Relaxed structures: P63/mmc Hf3Al3C5(0001) on P-3m1 AgScSe2(10-10)

8 cells of Hf3Al3C5(0001) on 3 of AgScSe2(10-10), with [11-20] along [0001]; the film is strained by +1.6% and −0.5% in the plane and −0.2% along its normal. The learned potential PET-MAD placed the film on the substrate, for up to three pairs of terminations. DFT then relaxed up to 6 Å on each side of the interface, with the rest of the substrate held and the rest of the film rigid, and the same atoms of each slab alone.

The interface (21 Ag, 24 Al, 40 C, 24 Hf, 21 Sc and 42 Se atoms), relaxed in r2SCAN+rVV10:
172
Lattice="0 6.591 0 -11.6552 0 0 0 0 50.4" pbc="T T F"
Se -9.712 1.601 6.883
Se -5.827 1.601 6.883
Se -1.942 1.601 6.883
Sc -7.771 2.927 8.066
Sc -3.886 2.927 8.066
Sc -0.001 2.927 8.066
Ag -7.774 6.527 8.123
Ag -3.889 6.527 8.123
Ag -0.004 6.527 8.123
Se -9.715 4.685 8.977
Se -5.83 4.685 8.977
Se -1.944 4.685 8.977
Se -7.77 1.694 10.362
Se -3.885 1.694 10.362
Se 0 1.694 10.362
Ag -9.715 6.482 11.301
Ag -5.83 6.482 11.301
Ag -1.945 6.482 11.301
Sc -9.713 3.292 11.362
Sc -5.828 3.292 11.362
Sc -1.943 3.292 11.362
Se -7.77 4.833 12.474
Se -3.885 4.833 12.474
Se 0 4.833 12.474
Se -9.713 1.758 13.596
Se -5.828 1.758 13.596
Se -1.942 1.758 13.596
Ag -7.77 0 14.717
Ag -3.885 0 14.717
Ag 0 0 14.717
Sc -7.77 3.295 14.717
Sc -3.885 3.295 14.717
Sc 0 3.295 14.717
Se -9.713 4.833 15.839
Se -5.828 4.833 15.839
Se -1.942 4.833 15.839
Se -7.77 1.758 16.96
Se -3.885 1.758 16.96
Se 0 1.758 16.96
Ag -9.713 0 18.082
Ag -5.828 0 18.082
Ag -1.942 0 18.082
Sc -9.713 3.295 18.082
Sc -5.828 3.295 18.082
Sc -1.942 3.295 18.082
Se -7.77 4.833 19.203
Se -3.885 4.833 19.203
Se 0 4.833 19.203
Se -9.713 1.758 20.325
Se -5.828 1.758 20.325
Se -1.942 1.758 20.325
Ag -7.77 0 21.446
Ag -3.885 0 21.446
Ag 0 0 21.446
Sc -7.77 3.295 21.446
Sc -3.885 3.295 21.446
Sc 0 3.295 21.446
Se -9.713 4.833 22.568
Se -5.828 4.833 22.568
Se -1.942 4.833 22.568
Se -7.77 1.758 23.689
Se -3.885 1.758 23.689
Se 0 1.758 23.689
Ag -9.721 0.006 24.849
Sc -9.71 3.335 24.77
Sc -5.851 3.32 24.767
Sc -1.939 3.289 24.778
Ag -5.826 0.015 24.878
Ag -1.948 0.053 24.929
Se -3.88 4.832 25.886
Se -7.782 4.888 25.909
Se -0.034 4.861 25.907
Se -9.714 1.807 26.959
Se -5.891 1.779 27.028
Se -1.984 1.7 27.174
Sc -3.975 3.325 27.963
Sc -0.002 3.318 27.979
Sc -7.8 3.38 28.029
Ag -0.411 0.678 29.246
Se -5.782 4.848 29.206
Se -9.836 4.736 29.335
Se -2.05 4.516 29.44
Ag -6.534 0.912 29.478
Ag -9.289 1.015 29.474
Al -10.887 1.379 31.536
Al -5.03 1.406 31.55
Al -8.019 2.962 31.557
Al -2.136 3.126 31.577
Al -10.791 4.689 31.618
Al -5.121 4.696 31.552
Al -2.126 6.283 31.593
Al -8.005 6.404 31.583
C -1.223 1.411 32.286
C -4.084 3.07 32.304
C -7.069 4.687 32.325
C -4.072 6.325 32.297
C -9.912 3.018 32.404
C -1.099 4.708 32.419
C -9.909 6.343 32.445
C -6.99 1.403 32.473
Hf -3.133 1.402 33.837
Hf -6.059 3.037 33.828
Hf -0.196 3.051 33.83
Hf -3.132 4.697 33.849
Hf -0.189 6.332 33.848
Hf -6.056 6.357 33.835
Hf -8.967 1.394 33.868
Hf -8.941 4.692 33.86
C -10.902 1.401 35.107
C -5.059 1.4 35.085
C -2.157 3.048 35.084
C -7.976 3.052 35.119
C -10.896 4.691 35.112
C -5.059 4.697 35.09
C -7.973 6.335 35.118
C -2.158 6.347 35.09
Hf -7.016 1.399 36.469
Hf -1.183 1.4 36.454
Hf -4.1 3.048 36.458
Hf -9.921 3.052 36.466
Hf -7.005 4.695 36.452
Hf -1.178 4.695 36.461
Hf -9.921 6.338 36.469
Hf -4.099 6.343 36.459
C -8.954 1.399 37.794
C -3.127 1.399 37.794
C -6.04 3.047 37.794
C -0.213 3.047 37.794
C -8.954 4.695 37.794
C -3.127 4.695 37.794
C -6.04 6.343 37.794
C -0.213 6.343 37.794
Hf -10.892 1.4 39.085
Hf -5.064 1.4 39.085
Hf -7.978 3.048 39.085
Hf -2.15 3.048 39.085
Hf -10.892 4.696 39.085
Hf -5.064 4.696 39.085
Hf -7.978 6.344 39.085
Hf -2.15 6.344 39.085
C -7.015 1.401 40.466
C -1.188 1.401 40.466
C -9.929 3.049 40.466
C -4.101 3.049 40.466
C -7.015 4.697 40.466
C -1.188 4.697 40.466
C -9.929 6.345 40.466
C -4.101 6.345 40.466
Al -8.957 1.403 41.371
Al -3.129 1.403 41.371
Al -6.043 3.051 41.371
Al -0.215 3.051 41.371
Al -8.957 4.698 41.371
Al -3.129 4.698 41.371
Al -6.043 6.346 41.371
Al -0.215 6.346 41.371
C -8.954 1.399 43.332
C -3.127 1.399 43.332
C -6.041 3.046 43.332
C -0.213 3.046 43.332
C -8.954 4.694 43.332
C -3.127 4.694 43.332
C -6.041 6.342 43.332
C -0.213 6.342 43.332
Al -7.028 1.4 43.545
Al -1.201 1.4 43.545
Al -9.942 3.048 43.545
Al -4.114 3.048 43.545
Al -7.028 4.695 43.545
Al -1.201 4.695 43.545
Al -9.942 6.343 43.545
Al -4.114 6.343 43.545

The strained slab of P63/mmc Hf3Al3C5(0001) alone (24 Al, 40 C and 24 Hf atoms), relaxed in r2SCAN+rVV10:
88
Lattice="0 6.591 0 -11.6552 0 0 0 0 25.6" pbc="T T F"
Al -10.898 1.422 6.835
Al -5.071 1.422 6.836
Al -7.985 3.069 6.836
Al -2.156 3.069 6.836
Al -10.898 4.717 6.835
Al -5.071 4.717 6.836
Al -7.985 6.365 6.836
Al -2.157 6.365 6.836
C -7.006 1.421 7.444
C -1.179 1.421 7.444
C -9.92 3.07 7.446
C -4.093 3.07 7.444
C -7.007 4.718 7.445
C -1.179 4.718 7.444
C -9.921 6.365 7.446
C -4.093 6.365 7.444
Hf -8.973 1.422 9.073
Hf -3.146 1.422 9.073
Hf -6.06 3.07 9.073
Hf -0.231 3.07 9.072
Hf -8.973 4.717 9.073
Hf -3.145 4.717 9.073
Hf -6.06 6.365 9.073
Hf -0.231 6.365 9.072
C -10.906 1.422 10.265
C -5.079 1.422 10.264
C -7.992 3.069 10.265
C -2.165 3.069 10.264
C -10.906 4.717 10.265
C -5.079 4.717 10.264
C -7.992 6.365 10.265
C -2.165 6.365 10.264
Hf -7.024 1.422 11.643
Hf -1.197 1.422 11.643
Hf -9.938 3.07 11.643
Hf -4.111 3.07 11.643
Hf -7.024 4.717 11.643
Hf -1.196 4.717 11.643
Hf -9.938 6.365 11.643
Hf -4.111 6.365 11.643
C -8.966 1.422 12.966
C -3.139 1.422 12.966
C -6.053 3.069 12.966
C -0.225 3.069 12.966
C -8.966 4.717 12.966
C -3.139 4.717 12.966
C -6.053 6.365 12.966
C -0.225 6.365 12.966
Hf -10.904 1.422 14.258
Hf -5.076 1.422 14.258
Hf -7.99 3.07 14.258
Hf -2.162 3.07 14.258
Hf -10.904 4.718 14.258
Hf -5.076 4.718 14.258
Hf -7.99 6.366 14.258
Hf -2.162 6.366 14.258
C -7.027 1.423 15.639
C -1.2 1.423 15.639
C -9.941 3.071 15.639
C -4.114 3.071 15.639
C -7.027 4.719 15.639
C -1.2 4.719 15.639
C -9.941 6.367 15.639
C -4.114 6.367 15.639
Al -8.969 1.425 16.544
Al -3.141 1.425 16.544
Al -6.055 3.073 16.544
Al -0.227 3.073 16.544
Al -8.969 4.721 16.544
Al -3.141 4.721 16.544
Al -6.055 6.368 16.544
Al -0.227 6.368 16.544
C -8.967 1.421 18.505
C -3.139 1.421 18.505
C -6.053 3.068 18.505
C -0.225 3.068 18.505
C -8.967 4.716 18.505
C -3.139 4.716 18.505
C -6.053 6.364 18.505
C -0.225 6.364 18.505
Al -7.04 1.422 18.718
Al -1.213 1.422 18.718
Al -9.954 3.07 18.718
Al -4.127 3.07 18.718
Al -7.04 4.718 18.718
Al -1.213 4.718 18.718
Al -9.954 6.365 18.718
Al -4.127 6.365 18.718

The interface (21 Ag, 24 Al, 40 C, 24 Hf, 21 Sc and 42 Se atoms), relaxed in r2SCAN+rVV10:
172
Lattice="0 6.591 0 -11.6552 0 0 0 0 50.4" pbc="T T F"
Se -9.712 1.601 7.114
Se -5.827 1.601 7.114
Se -1.942 1.601 7.114
Sc -7.771 2.927 8.297
Sc -3.886 2.927 8.297
Sc -0.001 2.927 8.297
Ag -7.774 6.527 8.354
Ag -3.889 6.527 8.354
Ag -0.004 6.527 8.354
Se -9.715 4.685 9.209
Se -5.83 4.685 9.209
Se -1.944 4.685 9.209
Se -7.77 1.694 10.593
Se -3.885 1.694 10.593
Se 0 1.694 10.593
Ag -9.715 6.482 11.532
Ag -5.83 6.482 11.532
Ag -1.945 6.482 11.532
Sc -9.713 3.292 11.593
Sc -5.828 3.292 11.593
Sc -1.943 3.292 11.593
Se -7.77 4.833 12.705
Se -3.885 4.833 12.705
Se 0 4.833 12.705
Se -9.713 1.758 13.827
Se -5.828 1.758 13.827
Se -1.942 1.758 13.827
Ag -7.77 0 14.948
Ag -3.885 0 14.948
Ag 0 0 14.948
Sc -7.77 3.295 14.948
Sc -3.885 3.295 14.948
Sc 0 3.295 14.948
Se -9.713 4.833 16.07
Se -5.828 4.833 16.07
Se -1.942 4.833 16.07
Se -7.77 1.758 17.191
Se -3.885 1.758 17.191
Se 0 1.758 17.191
Ag -9.713 0 18.313
Ag -5.828 0 18.313
Ag -1.942 0 18.313
Sc -9.713 3.295 18.313
Sc -5.828 3.295 18.313
Sc -1.942 3.295 18.313
Se -7.77 4.833 19.435
Se -3.885 4.833 19.435
Se 0 4.833 19.435
Se -9.713 1.758 20.556
Se -5.828 1.758 20.556
Se -1.942 1.758 20.556
Ag -7.77 0 21.678
Ag -3.885 0 21.678
Ag 0 0 21.678
Sc -7.77 3.295 21.678
Sc -3.885 3.295 21.678
Sc 0 3.295 21.678
Se -9.713 4.833 22.799
Se -5.828 4.833 22.799
Se -1.942 4.833 22.799
Se -7.77 1.758 23.921
Se -3.885 1.758 23.921
Se 0 1.758 23.921
Sc -9.75 3.332 24.948
Sc -5.81 3.309 25.021
Sc -1.962 3.37 24.987
Ag -9.588 0.112 25.127
Ag -5.745 0.086 25.257
Ag -2.175 0.124 25.332
Se -0.017 5.056 25.793
Se -7.735 4.79 26.11
Se -3.95 4.76 26.206
Se -9.871 1.974 27.355
Se -1.865 2.073 27.458
Se -5.816 1.991 27.556
Ag -7.638 0.223 28.015
Ag -3.987 0.215 28.093
Sc -0.011 3.931 28.053
Sc -8.053 3.491 28.455
Se -9.738 5.399 28.886
Se -1.882 5.465 28.975
Sc -3.495 3.437 29.105
Ag -11.633 1.224 29.311
Se -5.89 4.781 29.689
Al -9.874 4.783 31.327
C -3.103 3.101 31.385
Al -1.179 6.269 31.372
Al -9.832 1.43 31.491
Al -4.07 1.379 31.49
Al -1.101 3.09 31.463
C -0.159 1.383 31.569
Al -6.966 3.044 31.623
C -8.877 3.11 31.569
Al -7.015 6.475 31.606
C -5.951 1.452 31.724
C -0.12 4.696 31.718
C -5.987 4.77 31.706
Al -4.007 4.806 31.814
C -8.889 6.392 31.763
C -3.047 6.425 31.799
Al -0.152 1.401 33.593
Al -3.042 3.03 33.623
Al -8.925 3.115 33.6
Al -0.127 4.724 33.64
Al -5.951 1.441 33.68
Al -6.015 4.75 33.705
Al -8.922 6.373 33.678
Al -3.017 6.439 33.711
C -1.134 3.057 34.442
C -4.037 4.71 34.364
C -9.879 1.455 34.48
C -4.026 1.459 34.525
C -6.962 3.098 34.452
C -9.86 4.726 34.537
C -6.942 6.384 34.506
C -1.099 6.381 34.526
Hf -7.914 1.443 35.914
Hf -2.064 1.439 35.943
Hf -10.813 3.081 35.916
Hf -4.982 3.082 35.941
Hf -7.923 4.734 35.937
Hf -2.056 4.731 35.92
Hf -10.826 6.379 35.924
Hf -4.992 6.396 35.943
C -5.968 1.439 37.188
C -0.141 1.439 37.188
C -8.882 3.087 37.188
C -3.055 3.087 37.188
C -5.968 4.734 37.188
C -0.141 4.734 37.188
C -8.882 6.382 37.188
C -3.055 6.382 37.188
Hf -9.855 1.438 38.542
Hf -4.027 1.438 38.542
Hf -6.941 3.086 38.542
Hf -1.113 3.086 38.542
Hf -9.855 4.734 38.542
Hf -4.027 4.734 38.542
Hf -6.941 6.381 38.542
Hf -1.113 6.381 38.542
C -7.913 1.437 39.906
C -2.086 1.437 39.906
C -10.827 3.085 39.906
C -5 3.085 39.906
C -7.913 4.732 39.906
C -2.086 4.732 39.906
C -10.827 6.38 39.906
C -5 6.38 39.906
Hf -5.98 1.437 41.093
Hf -0.152 1.437 41.093
Hf -8.893 3.085 41.093
Hf -3.066 3.085 41.093
Hf -5.98 4.732 41.093
Hf -0.152 4.732 41.093
Hf -8.893 6.38 41.093
Hf -3.066 6.38 41.093
C -9.836 1.439 42.79
C -4.009 1.439 42.79
C -6.923 3.087 42.79
C -1.095 3.087 42.79
C -9.836 4.734 42.79
C -4.009 4.734 42.79
C -6.923 6.382 42.79
C -1.095 6.382 42.79
Al -7.906 1.44 43.291
Al -2.078 1.44 43.291
Al -10.82 3.088 43.291
Al -4.992 3.088 43.291
Al -7.906 4.736 43.291
Al -2.078 4.736 43.291
Al -10.82 6.383 43.291
Al -4.992 6.383 43.291

The strained slab of P63/mmc Hf3Al3C5(0001) alone (24 Al, 40 C and 24 Hf atoms), relaxed in r2SCAN+rVV10:
88
Lattice="0 6.591 0 -11.6552 0 0 0 0 25.6" pbc="T T F"
Al -9.896 1.441 6.875
Al -4.068 1.441 6.875
Al -6.982 3.089 6.875
Al -1.154 3.089 6.875
Al -9.896 4.736 6.875
Al -4.068 4.736 6.875
Al -6.982 6.384 6.875
Al -1.154 6.384 6.875
C -5.989 1.441 7.082
C -0.162 1.441 7.082
C -8.903 3.088 7.082
C -3.076 3.088 7.082
C -5.989 4.736 7.083
C -0.162 4.736 7.082
C -8.903 6.384 7.082
C -3.076 6.384 7.082
Al -5.997 1.441 9.045
Al -0.169 1.441 9.045
Al -8.911 3.089 9.045
Al -3.083 3.089 9.045
Al -5.997 4.737 9.045
Al -0.169 4.737 9.045
Al -8.911 6.384 9.045
Al -3.083 6.384 9.045
C -9.879 1.441 9.944
C -4.051 1.441 9.944
C -6.965 3.089 9.944
C -1.137 3.089 9.944
C -9.879 4.737 9.944
C -4.051 4.737 9.944
C -6.965 6.384 9.944
C -1.137 6.384 9.944
Hf -7.926 1.441 11.333
Hf -2.098 1.441 11.333
Hf -10.84 3.089 11.333
Hf -5.012 3.089 11.333
Hf -7.926 4.736 11.333
Hf -2.098 4.736 11.333
Hf -10.84 6.384 11.333
Hf -5.012 6.384 11.333
C -5.989 1.441 12.622
C -0.162 1.441 12.622
C -8.903 3.089 12.622
C -3.076 3.089 12.622
C -5.989 4.736 12.622
C -0.162 4.736 12.622
C -8.903 6.384 12.622
C -3.076 6.384 12.622
Hf -9.876 1.44 13.976
Hf -4.048 1.44 13.976
Hf -6.962 3.088 13.976
Hf -1.135 3.088 13.976
Hf -9.876 4.736 13.976
Hf -4.048 4.736 13.976
Hf -6.962 6.383 13.976
Hf -1.135 6.383 13.976
C -7.934 1.439 15.34
C -2.107 1.439 15.34
C -10.848 3.087 15.34
C -5.021 3.087 15.34
C -7.934 4.734 15.34
C -2.107 4.734 15.34
C -10.848 6.382 15.34
C -5.021 6.382 15.34
Hf -6.001 1.439 16.526
Hf -0.173 1.439 16.526
Hf -8.915 3.087 16.526
Hf -3.087 3.087 16.526
Hf -6.001 4.734 16.526
Hf -0.173 4.734 16.526
Hf -8.915 6.382 16.526
Hf -3.087 6.382 16.526
C -9.857 1.441 18.224
C -4.03 1.441 18.224
C -6.944 3.089 18.224
C -1.116 3.089 18.224
C -9.857 4.736 18.224
C -4.03 4.736 18.224
C -6.944 6.384 18.224
C -1.116 6.384 18.224
Al -7.927 1.442 18.725
Al -2.099 1.442 18.725
Al -10.841 3.09 18.725
Al -5.013 3.09 18.725
Al -7.927 4.737 18.725
Al -2.099 4.737 18.725
Al -10.841 6.385 18.725
Al -5.013 6.385 18.725
